Relaxed crystal structures

Cu3Mg2O5 (Cmmm), relaxed in r2SCAN+U:
{"group": "Cmmm", "cell": {"a": 3.829, "b": 18.487, "c": 2.889}, "sites": [["Mg", "4i", 0, 0.1003, 0], ["Cu", "2c", 0.5, 0, 0.5], ["Cu", "4j", 0, 0.299, 0.5], ["O", "2d", 0, 0, 0.5], ["O", "4j", 0, 0.193, 0.5], ["O", "4j", 0, 0.3997, 0.5]]}

Ra2Cu3O5 (Cmmm), relaxed in r2SCAN+U:
{"group": "Cmmm", "cell": {"a": 4.015, "b": 19.657, "c": 4.036}, "sites": [["Ra", "4i", 0, 0.104, 0], ["Cu", "2c", 0.5, 0, 0.5], ["Cu", "4j", 0, 0.3017, 0.5], ["O", "2d", 0, 0, 0.5], ["O", "4j", 0, 0.206, 0.5], ["O", "4j", 0, 0.3999, 0.5]]}
